Relaxed crystal structures

ZrIr3 (Pm-3m), relaxed in r2SCAN:
{"group": "Pm-3m", "cell": {"a": 3.955}, "sites": [["Zr", "1a", 0, 0, 0], ["Ir", "3c", 0, 0.5, 0.5]]}

ZrAl3 (Pm-3m), relaxed in r2SCAN:
{"group": "Pm-3m", "cell": {"a": 4.085}, "sites": [["Zr", "1a", 0, 0, 0], ["Al", "3c", 0, 0.5, 0.5]]}

ZrIn3 (I4/mmm), relaxed in r2SCAN:
{"group": "I4/mmm", "cell": {"a": 4.255, "c": 9.888}, "sites": [["Zr", "2a", 0, 0, 0], ["In", "2b", 0, 0, 0.5], ["In", "4d", 0, 0.5, 0.25]]}

ZrGa3 (I4/mmm), relaxed in r2SCAN:
{"group": "I4/mmm", "cell": {"a": 3.883, "c": 9.12}, "sites": [["Zr", "2a", 0, 0, 0], ["Ga", "2b", 0, 0, 0.5], ["Ga", "4d", 0, 0.5, 0.25]]}

ZrPd3 (Pm-3m), relaxed in r2SCAN:
{"group": "Pm-3m", "cell": {"a": 3.998}, "sites": [["Zr", "1a", 0, 0, 0], ["Pd", "3c", 0, 0.5, 0.5]]}

ZrPt3 (I4/mmm), relaxed in r2SCAN:
{"group": "I4/mmm", "cell": {"a": 3.991, "c": 8.227}, "sites": [["Zr", "2a", 0, 0, 0], ["Pt", "2b", 0, 0, 0.5], ["Pt", "4d", 0, 0.5, 0.25]]}

ZrGa3 (Pm-3m), relaxed in r2SCAN:
{"group": "Pm-3m", "cell": {"a": 4.09}, "sites": [["Zr", "1a", 0, 0, 0], ["Ga", "3c", 0, 0.5, 0.5]]}

ZrAl3 (I4/mmm), relaxed in r2SCAN:
{"group": "I4/mmm", "cell": {"a": 3.943, "c": 8.981}, "sites": [["Zr", "2a", 0, 0, 0], ["Al", "2b", 0, 0, 0.5], ["Al", "4d", 0, 0.5, 0.25]]}
